Relaxed structures from a DFT study of the fcc Rh(111) / C2/m CuAl(010) junction

They can include metastable forms and reference structures, such as a clean host or a free molecule. Learned potentials proposed many of the starting structures, and made any amorphous part.

The stack (26 Al, 26 Cu and 55 Rh atoms), relaxed in r2SCAN under constraints:
107
Lattice="6.9824 0 0 0.2566 9.7497 0 0 0 33" pbc="T T F"
Rh 3.068 0.574 6.5
Rh 0.553 1.46 6.5
Rh 5.019 2.347 6.5
Rh 2.504 3.233 6.5
Rh 6.97 4.119 6.5
Rh 4.455 5.006 6.5
Rh 1.939 5.892 6.5
Rh 6.406 6.778 6.5
Rh 3.89 7.665 6.5
Rh 1.374 8.551 6.5
Rh 5.841 9.437 6.5
Rh 1.561 0.282 8.7
Rh 6.028 1.168 8.7
Rh 3.512 2.055 8.7
Rh 0.997 2.941 8.7
Rh 5.463 3.827 8.7
Rh 2.948 4.714 8.7
Rh 0.432 5.6 8.7
Rh 4.899 6.486 8.7
Rh 2.383 7.373 8.7
Rh 6.849 8.259 8.7
Rh 4.334 9.145 8.7
Rh 4.517 0.873 10.871
Rh 2.007 1.765 10.868
Rh 6.473 2.648 10.871
Rh 3.957 3.537 10.877
Rh 1.441 4.422 10.886
Rh 5.904 5.309 10.877
Rh 3.384 6.198 10.883
Rh 0.87 7.084 10.875
Rh 5.335 7.971 10.872
Rh 2.82 8.852 10.87
Rh 0.306 9.741 10.868
Rh 3.007 0.579 13.067
Rh 0.503 1.464 13.063
Rh 4.967 2.354 13.056
Rh 2.461 3.249 13.086
Rh 6.915 4.129 13.071
Rh 4.386 5.022 13.091
Rh 1.877 5.898 13.093
Rh 6.337 6.796 13.058
Rh 3.823 7.675 13.071
Rh 1.311 8.569 13.075
Rh 5.785 9.446 13.083
Rh 1.526 0.286 15.285
Rh 6.021 1.193 15.288
Rh 3.52 2.007 15.268
Rh 0.989 2.897 15.269
Rh 5.399 3.812 15.294
Rh 0.335 5.635 15.283
Rh 4.834 6.527 15.282
Rh 2.308 7.42 15.312
Rh 6.799 8.263 15.294
Rh 4.292 9.176 15.319
Rh 2.868 4.743 15.459
Al 6.998 4.012 17.183
Al 2.639 3.076 17.265
Al 4.485 5.04 17.288
Al 1.66 6.085 17.307
Al 3.756 7.777 17.309
Al 5.864 9.569 17.341
Cu 6.207 6.858 17.449
Cu 3.104 0.561 17.505
Cu 0.662 1.46 17.513
Cu 5.15 2.349 17.462
Cu 1.214 8.61 17.476
Cu 6.89 5.319 19.384
Cu 4.555 6.333 19.448
Al 1.61 0.084 19.485
Al 6.704 2.66 19.508
Cu 4.475 3.791 19.51
Cu 2.214 7.349 19.471
Cu 4.406 8.794 19.525
Al 4.329 1.376 19.566
Cu 2.102 2.455 19.556
Al 6.71 7.899 19.608
Al 2.378 4.909 19.687
Cu 3.126 0.356 21.549
Cu 0.817 1.432 21.531
Cu 0.777 3.935 21.485
Al 5.339 5.112 21.507
Al 3.656 7.476 21.545
Cu 5.484 2.492 21.594
Al 0.973 6.315 21.566
Cu 1.159 8.681 21.57
Al 5.884 9.671 21.576
Al 3.039 2.954 21.746
Al 1.677 0.243 23.588
Al 4.349 1.44 23.588
Al 7.021 2.637 23.588
Cu 4.527 3.81 23.588
Al 2.292 4.794 23.588
Cu 6.796 5.253 23.588
Cu 4.477 6.315 23.588
Cu 2.158 7.377 23.588
Al 6.662 7.836 23.588
Cu 4.427 8.821 23.588
Cu 3.176 0.378 25.615
Cu 0.857 1.44 25.615
Cu 5.521 2.503 25.615
Al 3.042 2.961 25.615
Cu 0.808 3.946 25.615
Al 5.296 5.118 25.615
Al 0.986 6.315 25.615
Al 3.658 7.512 25.615
Cu 1.164 8.684 25.615
Al 5.912 9.669 25.615

The stack (26 Al, 26 Cu and 55 Rh atoms), relaxed in r2SCAN under constraints:
107
Lattice="6.9824 0 0 0.2566 9.7497 0 0 0 33" pbc="T T F"
Rh 3.068 0.574 6.5
Rh 0.553 1.46 6.5
Rh 5.019 2.347 6.5
Rh 2.504 3.233 6.5
Rh 6.97 4.119 6.5
Rh 4.455 5.006 6.5
Rh 1.939 5.892 6.5
Rh 6.406 6.778 6.5
Rh 3.89 7.665 6.5
Rh 1.374 8.551 6.5
Rh 5.841 9.437 6.5
Rh 1.561 0.282 8.7
Rh 6.028 1.168 8.7
Rh 3.512 2.055 8.7
Rh 0.997 2.941 8.7
Rh 5.463 3.827 8.7
Rh 2.948 4.714 8.7
Rh 0.432 5.6 8.7
Rh 4.899 6.486 8.7
Rh 2.383 7.373 8.7
Rh 6.849 8.259 8.7
Rh 4.334 9.145 8.7
Rh 4.513 0.876 10.876
Rh 1.998 1.764 10.871
Rh 6.467 2.652 10.869
Rh 3.95 3.535 10.86
Rh 1.437 4.425 10.874
Rh 5.908 5.305 10.871
Rh 3.391 6.196 10.874
Rh 0.878 7.08 10.879
Rh 5.343 7.972 10.878
Rh 2.824 8.853 10.889
Rh 0.306 9.74 10.878
Rh 4.954 2.357 13.047
Rh 3.002 0.582 13.085
Rh 0.491 1.473 13.064
Rh 2.44 3.249 13.057
Rh 6.919 4.126 13.089
Rh 4.4 5.017 13.052
Rh 1.887 5.899 13.09
Rh 6.358 6.789 13.061
Rh 3.839 7.672 13.086
Rh 1.32 8.556 13.088
Rh 5.777 9.453 13.091
Rh 5.965 1.245 15.246
Rh 4.898 6.442 15.248
Rh 1.464 0.312 15.321
Rh 3.464 2.106 15.264
Rh 0.974 2.936 15.305
Rh 5.41 3.825 15.285
Rh 2.937 4.696 15.287
Rh 0.401 5.59 15.332
Rh 6.784 8.242 15.309
Rh 2.359 7.361 15.373
Rh 4.257 9.178 15.377
Al 5.785 9.575 17.219
Al 2.883 0.777 17.267
Al 6.905 4.043 17.346
Al 2.016 5.829 17.316
Al 4.079 7.553 17.268
Al 1.314 8.54 17.286
Cu 0.376 1.515 17.458
Cu 4.876 2.416 17.509
Cu 2.454 3.313 17.508
Cu 4.575 5.02 17.459
Cu 6.525 6.768 17.461
Cu 6.015 8.32 19.419
Cu 1.144 0.09 19.491
Al 5.845 1.204 19.501
Cu 3.456 1.469 19.532
Al 3.968 3.819 19.493
Cu 1.431 4.843 19.542
Cu 3.634 6.294 19.468
Cu 1.316 7.297 19.478
Al 1.221 2.516 19.559
Al 6.115 5.734 19.63
Al 3.532 8.752 19.664
Cu 4.765 2.452 21.53
Al 0.538 8.531 21.521
Cu 5.08 9.704 21.497
Cu 0.098 1.396 21.592
Cu 2.46 3.519 21.552
Al 6.943 3.965 21.591
Cu 4.686 4.958 21.579
Al 2.201 6.15 21.555
Al 4.884 7.325 21.566
Al 2.546 0.923 21.73
Cu 1.07 0.079 23.593
Al 5.558 1.251 23.593
Al 1.248 2.448 23.593
Al 3.92 3.645 23.593
Cu 1.426 4.817 23.593
Al 6.174 5.802 23.593
Cu 3.695 6.261 23.593
Cu 1.376 7.323 23.593
Cu 6.039 8.385 23.593
Al 3.561 8.844 23.593
Al 2.554 0.927 25.621
Cu 0.075 1.386 25.621
Cu 4.739 2.448 25.621
Cu 2.42 3.51 25.621
Al 6.924 3.969 25.621
Cu 4.689 4.954 25.621
Al 2.195 6.126 25.621
Al 4.867 7.323 25.621
Al 0.557 8.52 25.621
Cu 5.045 9.692 25.621

The stack (26 Al, 26 Cu and 55 Rh atoms), relaxed in r2SCAN under constraints:
107
Lattice="6.9824 0 0 0.2566 9.7497 0 0 0 33" pbc="T T F"
Rh 3.068 0.574 6.5
Rh 0.553 1.46 6.5
Rh 5.019 2.347 6.5
Rh 2.504 3.233 6.5
Rh 6.97 4.119 6.5
Rh 4.455 5.006 6.5
Rh 1.939 5.892 6.5
Rh 6.406 6.778 6.5
Rh 3.89 7.665 6.5
Rh 1.374 8.551 6.5
Rh 5.841 9.437 6.5
Rh 1.561 0.282 8.7
Rh 6.028 1.168 8.7
Rh 3.512 2.055 8.7
Rh 0.997 2.941 8.7
Rh 5.463 3.827 8.7
Rh 2.948 4.714 8.7
Rh 0.432 5.6 8.7
Rh 4.899 6.486 8.7
Rh 2.383 7.373 8.7
Rh 6.849 8.259 8.7
Rh 4.334 9.145 8.7
Rh 4.515 0.876 10.875
Rh 2 1.761 10.871
Rh 6.471 2.651 10.87
Rh 3.956 3.536 10.871
Rh 1.439 4.422 10.878
Rh 5.906 5.304 10.88
Rh 3.386 6.194 10.875
Rh 0.87 7.083 10.879
Rh 5.337 7.972 10.871
Rh 2.82 8.857 10.874
Rh 0.304 9.738 10.875
Rh 3.006 0.587 13.088
Rh 0.49 1.465 13.067
Rh 4.96 2.351 13.061
Rh 2.45 3.243 13.062
Rh 6.923 4.127 13.09
Rh 4.398 5.02 13.074
Rh 1.869 5.902 13.091
Rh 6.344 6.783 13.07
Rh 3.822 7.677 13.051
Rh 1.308 8.563 13.073
Rh 5.775 9.455 13.088
Rh 4.836 6.538 15.24
Rh 1.495 0.302 15.331
Rh 5.985 1.203 15.293
Rh 3.492 2.083 15.292
Rh 1.004 2.895 15.278
Rh 5.441 3.795 15.29
Rh 2.9 4.707 15.306
Rh 2.331 7.389 15.285
Rh 6.783 8.258 15.299
Rh 4.242 9.156 15.329
Rh 0.354 5.622 15.399
Al 4.545 5.023 17.2
Al 7.083 3.971 17.258
Al 1.941 5.907 17.29
Al 1.279 8.54 17.297
Al 5.713 9.437 17.251
Al 2.976 0.749 17.358
Cu 0.517 1.421 17.514
Cu 5.078 2.357 17.526
Cu 2.632 3.292 17.469
Cu 6.221 6.88 17.457
Cu 3.754 7.686 17.457
Cu 4.27 6.233 19.434
Al 5.979 1.033 19.519
Al 4.116 3.584 19.509
Cu 1.875 4.71 19.534
Cu 1.943 7.242 19.456
Cu 6.586 8.322 19.467
Cu 1.793 9.718 19.51
Al 1.734 2.304 19.558
Cu 6.494 3.395 19.561
Al 6.747 5.848 19.644
Al 4.073 8.796 19.648
Cu 5.207 2.36 21.548
Cu 5.17 4.858 21.484
Al 2.74 6.038 21.522
Al 1.058 8.406 21.546
Al 3.03 0.852 21.59
Cu 0.538 1.288 21.56
Cu 2.894 3.413 21.6
Al 5.373 7.234 21.576
Cu 5.541 9.603 21.572
Al 0.452 3.89 21.744
Al 6.065 1.169 23.595
Al 1.754 2.366 23.595
Al 4.426 3.563 23.595
Cu 1.932 4.736 23.595
Al 6.68 5.72 23.595
Cu 4.202 6.179 23.595
Cu 1.883 7.241 23.595
Cu 6.546 8.303 23.595
Al 4.067 8.762 23.595
Cu 1.833 9.747 23.595
Al 3.061 0.845 25.622
Cu 0.582 1.304 25.622
Cu 5.246 2.366 25.622
Cu 2.927 3.429 25.622
Al 0.448 3.887 25.622
Cu 5.196 4.872 25.622
Al 2.702 6.044 25.622
Al 5.374 7.241 25.622
Al 1.063 8.438 25.622
Cu 5.552 9.61 25.622

The stack (26 Al, 26 Cu and 55 Rh atoms), relaxed in r2SCAN under constraints:
107
Lattice="6.9824 0 0 0.2566 9.7497 0 0 0 33" pbc="T T F"
Rh 3.068 0.574 6.5
Rh 0.553 1.46 6.5
Rh 5.019 2.347 6.5
Rh 2.504 3.233 6.5
Rh 6.97 4.119 6.5
Rh 4.455 5.006 6.5
Rh 1.939 5.892 6.5
Rh 6.406 6.778 6.5
Rh 3.89 7.665 6.5
Rh 1.374 8.551 6.5
Rh 5.841 9.437 6.5
Rh 1.561 0.282 8.7
Rh 6.028 1.168 8.7
Rh 3.512 2.055 8.7
Rh 0.997 2.941 8.7
Rh 5.463 3.827 8.7
Rh 2.948 4.714 8.7
Rh 0.432 5.6 8.7
Rh 4.899 6.486 8.7
Rh 2.383 7.373 8.7
Rh 6.849 8.259 8.7
Rh 4.334 9.145 8.7
Rh 4.521 0.879 10.878
Rh 2.011 1.763 10.878
Rh 6.473 2.646 10.872
Rh 3.958 3.536 10.878
Rh 1.438 4.42 10.87
Rh 5.9 5.313 10.871
Rh 3.381 6.198 10.867
Rh 0.865 7.089 10.872
Rh 5.335 7.972 10.871
Rh 2.826 8.859 10.877
Rh 0.311 9.743 10.869
Rh 3.02 0.583 13.103
Rh 0.512 1.475 13.068
Rh 4.965 2.35 13.096
Rh 2.46 3.239 13.087
Rh 6.903 4.125 13.054
Rh 4.375 5.031 13.066
Rh 1.855 5.909 13.054
Rh 6.337 6.792 13.092
Rh 3.829 7.671 13.075
Rh 1.316 8.556 13.079
Rh 5.787 9.45 13.059
Rh 1.533 0.269 15.293
Rh 6.023 1.158 15.291
Rh 0.958 2.959 15.293
Rh 5.378 3.878 15.265
Rh 2.857 4.766 15.264
Rh 0.348 5.604 15.277
Rh 4.834 6.501 15.288
Rh 2.32 7.368 15.309
Rh 6.805 8.269 15.293
Rh 4.307 9.125 15.311
Rh 3.498 2.044 15.485
Al 6.33 2.78 17.2
Al 4.701 0.697 17.328
Al 1.861 1.75 17.305
Al 3.705 3.714 17.286
Al 2.852 8.761 17.314
Cu 1.203 4.44 17.447
Al 0.742 6.966 17.352
Cu 0.399 9.675 17.445
Cu 5.69 5.326 17.502
Cu 3.245 6.231 17.487
Cu 5.388 7.926 17.468
Cu 6.436 1.472 19.388
Cu 1.787 0.453 19.456
Cu 1.869 2.996 19.514
Al 6.634 4.143 19.51
Al 4.734 6.696 19.483
Cu 2.194 7.741 19.526
Cu 4.385 9.18 19.476
Cu 4.257 4.319 19.569
Al 2.035 5.408 19.563
Al 6.873 8.64 19.611
Al 3.961 1.869 19.701
Al 1.006 1.676 21.513
Cu 5.569 2.853 21.486
Cu 5.53 5.357 21.536
Al 2.944 9.062 21.549
Al 5.373 0.471 21.572
Cu 0.865 4.297 21.596
Cu 3.218 6.433 21.552
Al 0.719 6.865 21.576
Cu 5.443 7.855 21.57
Al 3.308 3.835 21.755
Cu 1.867 0.472 23.592
Cu 6.531 1.535 23.592
Al 4.052 1.993 23.592
Cu 1.817 2.978 23.592
Al 6.306 4.15 23.592
Al 1.995 5.347 23.592
Al 4.668 6.544 23.592
Cu 2.174 7.717 23.592
Al 6.921 8.701 23.592
Cu 4.443 9.16 23.592
Al 5.358 0.472 25.619
Al 1.048 1.669 25.619
Cu 5.537 2.842 25.619
Al 3.302 3.826 25.619
Cu 0.823 4.285 25.619
Cu 5.487 5.347 25.619
Cu 3.168 6.41 25.619
Al 0.689 6.868 25.619
Cu 5.437 7.853 25.619
Al 2.943 9.025 25.619

The stack (26 Al, 26 Cu and 55 Rh atoms), relaxed in r2SCAN under constraints:
107
Lattice="6.9824 0 0 0.2566 9.7497 0 0 0 33" pbc="T T F"
Rh 3.068 0.574 6.5
Rh 0.553 1.46 6.5
Rh 5.019 2.347 6.5
Rh 2.504 3.233 6.5
Rh 6.97 4.119 6.5
Rh 4.455 5.006 6.5
Rh 1.939 5.892 6.5
Rh 6.406 6.778 6.5
Rh 3.89 7.665 6.5
Rh 1.374 8.551 6.5
Rh 5.841 9.437 6.5
Rh 1.561 0.282 8.7
Rh 6.028 1.168 8.7
Rh 3.512 2.055 8.7
Rh 0.997 2.941 8.7
Rh 5.463 3.827 8.7
Rh 2.948 4.714 8.7
Rh 0.432 5.6 8.7
Rh 4.899 6.486 8.7
Rh 2.383 7.373 8.7
Rh 6.849 8.259 8.7
Rh 4.334 9.145 8.7
Rh 4.522 0.879 10.876
Rh 2.01 1.765 10.863
Rh 6.472 2.649 10.869
Rh 3.958 3.536 10.88
Rh 1.443 4.416 10.875
Rh 5.907 5.305 10.872
Rh 3.393 6.193 10.865
Rh 0.876 7.084 10.866
Rh 5.341 7.969 10.857
Rh 2.827 8.857 10.873
Rh 0.312 9.74 10.864
Rh 3.02 0.578 13.074
Rh 0.507 1.461 13.052
Rh 4.97 2.358 13.097
Rh 2.462 3.23 13.095
Rh 6.913 4.129 13.072
Rh 4.376 5.009 13.088
Rh 1.868 5.912 13.056
Rh 6.334 6.797 13.06
Rh 3.834 7.682 13.065
Rh 1.311 8.559 13.085
Rh 5.789 9.438 13.074
Rh 4.529 0.833 15.329
Rh 2.002 1.728 15.293
Rh 6.504 2.618 15.294
Rh 1.441 4.443 15.307
Rh 5.845 5.36 15.278
Rh 3.315 6.25 15.279
Rh 0.811 7.061 15.301
Rh 5.308 7.971 15.299
Rh 2.8 8.828 15.338
Rh 0.294 9.742 15.306
Rh 3.972 3.509 15.483
Al 6.815 4.243 17.183
Al 3.078 0.483 17.313
Al 5.177 2.17 17.315
Al 2.345 3.215 17.294
Al 4.192 5.179 17.271
Al 1.229 8.437 17.341
Cu 0.628 1.393 17.455
Cu 1.68 5.908 17.468
Cu 6.169 6.797 17.517
Cu 3.731 7.695 17.512
Cu 5.879 9.395 17.482
Cu 6.928 2.938 19.387
Cu 4.622 0.909 19.478
Cu 2.282 1.926 19.454
Cu 2.361 4.467 19.514
Al 7.11 5.592 19.512
Al 5.221 8.174 19.493
Cu 2.685 9.214 19.531
Al 0.126 0.358 19.618
Cu 4.729 5.804 19.56
Al 2.501 6.883 19.574
Al 4.459 3.35 19.695
Al 1.495 3.146 21.514
Cu 6.055 4.323 21.493
Cu 6.015 6.826 21.537
Al 3.178 0.783 21.552
Al 5.862 1.943 21.574
Cu 1.347 5.765 21.6
Cu 3.706 7.903 21.557
Al 1.206 8.335 21.585
Cu 5.932 9.326 21.577
Al 3.793 5.304 21.752
Al 0.172 0.422 23.596
Cu 4.675 0.881 23.596
Cu 2.356 1.943 23.596
Cu 7.02 3.006 23.596
Al 4.541 3.464 23.596
Cu 2.306 4.449 23.596
Al 6.795 5.621 23.596
Al 2.485 6.818 23.596
Al 5.157 8.015 23.596
Cu 2.663 9.187 23.596
Al 3.175 0.746 25.623
Al 5.847 1.943 25.623
Al 1.537 3.14 25.623
Cu 6.026 4.312 25.623
Al 3.791 5.297 25.623
Cu 1.312 5.756 25.623
Cu 5.976 6.818 25.623
Cu 3.657 7.88 25.623
Al 1.178 8.339 25.623
Cu 5.926 9.324 25.623

The stack (27 Al, 27 Cu and 55 Rh atoms), relaxed in r2SCAN under constraints:
109
Lattice="6.9824 0 0 0.2566 9.7497 0 0 0 33" pbc="T T F"
Rh 3.068 0.574 6.5
Rh 0.553 1.46 6.5
Rh 5.019 2.347 6.5
Rh 2.504 3.233 6.5
Rh 6.97 4.119 6.5
Rh 4.455 5.006 6.5
Rh 1.939 5.892 6.5
Rh 6.406 6.778 6.5
Rh 3.89 7.665 6.5
Rh 1.374 8.551 6.5
Rh 5.841 9.437 6.5
Rh 1.561 0.282 8.7
Rh 6.028 1.168 8.7
Rh 3.512 2.055 8.7
Rh 0.997 2.941 8.7
Rh 5.463 3.827 8.7
Rh 2.948 4.714 8.7
Rh 0.432 5.6 8.7
Rh 4.899 6.486 8.7
Rh 2.383 7.373 8.7
Rh 6.849 8.259 8.7
Rh 4.334 9.145 8.7
Rh 4.52 0.875 10.884
Rh 2.004 1.759 10.878
Rh 6.47 2.646 10.887
Rh 3.958 3.532 10.876
Rh 1.438 4.417 10.864
Rh 5.903 5.304 10.869
Rh 3.386 6.198 10.862
Rh 0.871 7.084 10.863
Rh 5.338 7.973 10.862
Rh 2.823 8.861 10.876
Rh 0.309 9.738 10.884
Rh 1.879 5.902 13.044
Rh 6.343 6.791 13.034
Rh 3.827 7.689 13.049
Rh 3.013 0.587 13.102
Rh 0.495 1.464 13.095
Rh 4.968 2.349 13.104
Rh 2.456 3.23 13.055
Rh 6.911 4.125 13.069
Rh 4.393 5.017 13.064
Rh 1.318 8.569 13.081
Rh 5.785 9.456 13.092
Rh 0.384 5.66 15.231
Rh 4.85 6.542 15.22
Rh 3.454 2.075 15.331
Rh 0.976 2.948 15.293
Rh 5.415 3.866 15.342
Rh 2.856 4.72 15.251
Rh 2.358 7.348 15.264
Rh 6.8 8.241 15.289
Rh 4.271 9.136 15.34
Rh 1.519 0.279 15.431
Rh 5.991 1.175 15.433
Al 7.069 4.229 17.212
Al 4.288 5.173 17.18
Al 5.008 2.432 17.318
Al 1.327 8.371 17.287
Al 5.799 9.321 17.312
Al 3.06 0.575 17.404
Al 0.625 1.577 17.363
Cu 1.836 5.896 17.444
Cu 6.254 6.744 17.428
Cu 2.575 3.317 17.498
Cu 3.743 7.681 17.487
Cu 6.618 3.027 19.396
Cu 4.556 6.287 19.409
Cu 6.892 8.031 19.446
Al 4.32 3.853 19.509
Cu 4.312 1.376 19.554
Cu 1.925 2.074 19.604
Al 6.79 5.525 19.573
Al 2.216 7 19.624
Al 4.523 8.694 19.648
Cu 2.155 9.394 19.573
Cu 2.001 4.553 19.691
Al 6.721 0.673 19.851
Cu 3.243 3.156 21.542
Al 2.781 0.782 21.64
Al 0.889 3.366 21.624
Cu 5.66 7.054 21.598
Al 5.471 2.157 21.709
Cu 5.656 4.562 21.656
Cu 0.986 6.006 21.705
Cu 3.305 8.071 21.713
Cu 5.553 9.53 21.738
Al 3.456 5.612 21.753
Al 0.839 8.551 21.787
Al 6.792 0.64 23.733
Cu 4.313 1.099 23.733
Cu 1.994 2.161 23.733
Cu 6.657 3.223 23.733
Al 4.179 3.682 23.733
Cu 1.944 4.667 23.733
Al 6.433 5.839 23.733
Al 2.122 7.036 23.733
Al 4.794 8.233 23.733
Cu 2.3 9.405 23.733
Al 2.813 0.964 25.76
Al 5.485 2.161 25.76
Al 1.175 3.358 25.76
Cu 5.663 4.53 25.76
Al 3.429 5.515 25.76
Cu 0.95 5.974 25.76
Cu 5.613 7.036 25.76
Cu 3.295 8.098 25.76
Al 0.816 8.557 25.76
Cu 5.564 9.541 25.76

The stack (25 Al, 25 Cu and 55 Rh atoms), relaxed in r2SCAN under constraints:
105
Lattice="6.9824 0 0 0.2566 9.7497 0 0 0 33" pbc="T T F"
Rh 3.068 0.574 6.5
Rh 0.553 1.46 6.5
Rh 5.019 2.347 6.5
Rh 2.504 3.233 6.5
Rh 6.97 4.119 6.5
Rh 4.455 5.006 6.5
Rh 1.939 5.892 6.5
Rh 6.406 6.778 6.5
Rh 3.89 7.665 6.5
Rh 1.374 8.551 6.5
Rh 5.841 9.437 6.5
Rh 1.561 0.282 8.7
Rh 6.028 1.168 8.7
Rh 3.512 2.055 8.7
Rh 0.997 2.941 8.7
Rh 5.463 3.827 8.7
Rh 2.948 4.714 8.7
Rh 0.432 5.6 8.7
Rh 4.899 6.486 8.7
Rh 2.383 7.373 8.7
Rh 6.849 8.259 8.7
Rh 4.334 9.145 8.7
Rh 4.513 0.876 10.877
Rh 2 1.764 10.871
Rh 6.469 2.643 10.876
Rh 3.959 3.542 10.875
Rh 1.439 4.418 10.862
Rh 5.907 5.314 10.877
Rh 3.393 6.196 10.881
Rh 0.872 7.083 10.88
Rh 5.334 7.968 10.886
Rh 2.822 8.858 10.882
Rh 0.305 9.738 10.879
Rh 1.885 5.883 13.045
Rh 3.003 0.594 13.088
Rh 0.495 1.462 13.093
Rh 4.965 2.35 13.076
Rh 2.456 3.24 13.057
Rh 6.911 4.122 13.054
Rh 4.419 5.024 13.102
Rh 6.336 6.792 13.1
Rh 3.832 7.67 13.101
Rh 1.309 8.57 13.086
Rh 5.771 9.45 13.071
Rh 2.928 4.713 15.234
Rh 2.281 7.352 15.229
Rh 1.507 0.277 15.35
Rh 5.977 1.189 15.33
Rh 3.467 2.084 15.251
Rh 0.981 2.979 15.274
Rh 5.458 3.818 15.295
Rh 0.398 5.591 15.252
Rh 6.786 8.302 15.297
Rh 4.237 9.173 15.323
Rh 4.845 6.531 15.496
Al 0.516 1.671 17.322
Al 6.972 6.919 17.294
Al 3.03 8.218 17.315
Al 5.674 9.432 17.291
Cu 5.013 2.354 17.446
Cu 2.621 3.332 17.417
Cu 0.243 4.257 17.435
Al 4.721 4.927 17.377
Cu 2.398 5.86 17.422
Cu 2.898 0.852 17.469
Cu 6.03 0.945 19.419
Al 3.515 2.17 19.44
Al 6.162 3.321 19.447
Al 1.817 4.527 19.428
Cu 6.33 5.698 19.426
Cu 1.632 7.183 19.387
Cu 6.335 8.203 19.41
Cu 4.051 9.252 19.413
Al 1.572 9.743 19.421
Al 4.095 6.683 19.483
Cu 2.761 0.828 21.448
Cu 2.614 5.839 21.449
Al 0.515 1.808 21.474
Cu 5.009 2.26 21.458
Cu 2.678 3.335 21.463
Cu 0.352 4.39 21.462
Al 4.853 4.839 21.488
Al 7.142 7.002 21.453
Al 2.808 8.212 21.454
Al 5.489 9.395 21.461
Cu 5.998 0.96 23.488
Al 3.504 2.133 23.488
Al 6.176 3.33 23.488
Al 1.865 4.526 23.488
Cu 6.354 5.699 23.488
Al 4.119 6.683 23.488
Cu 1.641 7.142 23.488
Cu 6.304 8.204 23.488
Cu 3.985 9.267 23.488
Al 1.506 9.725 23.488
Cu 2.734 0.824 25.516
Al 0.5 1.809 25.516
Cu 5.003 2.267 25.516
Cu 2.685 3.33 25.516
Cu 0.366 4.392 25.516
Al 4.869 4.851 25.516
Cu 2.635 5.835 25.516
Al 7.123 7.007 25.516
Al 2.813 8.204 25.516
Al 5.485 9.401 25.516

One of the parted halves (55 Rh atoms), relaxed in r2SCAN with the first 22 atoms held:
55
Lattice="6.9824 0 0 0.2566 9.7497 0 0 0 33" pbc="T T F"
Rh 3.068 0.574 6.5
Rh 0.553 1.46 6.5
Rh 5.019 2.347 6.5
Rh 2.504 3.233 6.5
Rh 6.97 4.119 6.5
Rh 4.455 5.006 6.5
Rh 1.939 5.892 6.5
Rh 6.406 6.778 6.5
Rh 3.89 7.665 6.5
Rh 1.374 8.551 6.5
Rh 5.841 9.437 6.5
Rh 1.561 0.282 8.7
Rh 6.028 1.168 8.7
Rh 3.512 2.055 8.7
Rh 0.997 2.941 8.7
Rh 5.463 3.827 8.7
Rh 2.948 4.714 8.7
Rh 0.432 5.6 8.7
Rh 4.899 6.486 8.7
Rh 2.383 7.373 8.7
Rh 6.849 8.259 8.7
Rh 4.334 9.145 8.7
Rh 4.519 0.876 10.891
Rh 2.004 1.762 10.892
Rh 6.47 2.649 10.89
Rh 3.955 3.535 10.891
Rh 1.439 4.421 10.891
Rh 5.906 5.307 10.891
Rh 3.39 6.194 10.891
Rh 0.874 7.081 10.892
Rh 5.34 7.966 10.891
Rh 2.825 8.853 10.892
Rh 0.309 9.739 10.891
Rh 3.011 0.584 13.087
Rh 0.495 1.469 13.086
Rh 4.961 2.356 13.086
Rh 2.446 3.243 13.088
Rh 6.913 4.129 13.085
Rh 4.398 5.015 13.086
Rh 1.882 5.902 13.085
Rh 6.348 6.787 13.088
Rh 3.832 7.674 13.087
Rh 1.316 8.56 13.087
Rh 5.783 9.447 13.086
Rh 1.5 0.29 15.247
Rh 5.968 1.178 15.247
Rh 3.452 2.064 15.247
Rh 0.938 2.95 15.247
Rh 5.404 3.835 15.246
Rh 2.887 4.722 15.247
Rh 0.371 5.608 15.247
Rh 4.838 6.497 15.247
Rh 2.324 7.381 15.247
Rh 6.79 8.267 15.247
Rh 4.273 9.155 15.247

One of the parted halves (25 Al and 25 Cu atoms), relaxed in r2SCAN with the first 20 atoms held:
50
Lattice="6.9824 0 0 0.2566 9.7497 0 0 0 33" pbc="T T F"
Al 6.065 1.169 23.595
Al 1.754 2.366 23.595
Al 4.426 3.563 23.595
Cu 1.932 4.736 23.595
Al 6.68 5.72 23.595
Cu 4.202 6.179 23.595
Cu 1.883 7.241 23.595
Cu 6.546 8.303 23.595
Al 4.067 8.762 23.595
Cu 1.833 9.747 23.595
Al 3.061 0.845 25.622
Cu 0.582 1.304 25.622
Cu 5.246 2.366 25.622
Cu 2.927 3.429 25.622
Al 0.448 3.887 25.622
Cu 5.196 4.872 25.622
Al 2.702 6.044 25.622
Al 5.374 7.241 25.622
Al 1.063 8.438 25.622
Cu 5.552 9.61 25.622
Al 2.704 6.017 17.447
Al 5.373 7.242 17.441
Al 1.061 8.465 17.447
Cu 0.646 1.294 17.518
Cu 5.245 2.367 17.497
Cu 2.862 3.439 17.518
Al 3.151 0.891 17.551
Al 0.358 3.842 17.551
Cu 5.052 4.862 17.563
Cu 5.696 9.62 17.563
Al 6.112 1.2 19.522
Al 1.754 2.366 19.531
Al 4.379 3.532 19.522
Al 6.646 5.74 19.472
Cu 1.883 7.241 19.515
Al 4.101 8.742 19.472
Cu 1.904 4.753 19.568
Cu 4.158 6.182 19.581
Cu 6.589 8.3 19.58
Cu 1.861 9.729 19.568
Al 3.083 0.841 21.552
Cu 0.594 1.306 21.569
Cu 5.245 2.366 21.557
Cu 2.915 3.427 21.569
Al 0.426 3.891 21.552
Cu 5.165 4.866 21.556
Al 2.694 6.041 21.577
Al 5.374 7.241 21.559
Al 1.071 8.441 21.576
Cu 5.582 9.616 21.556
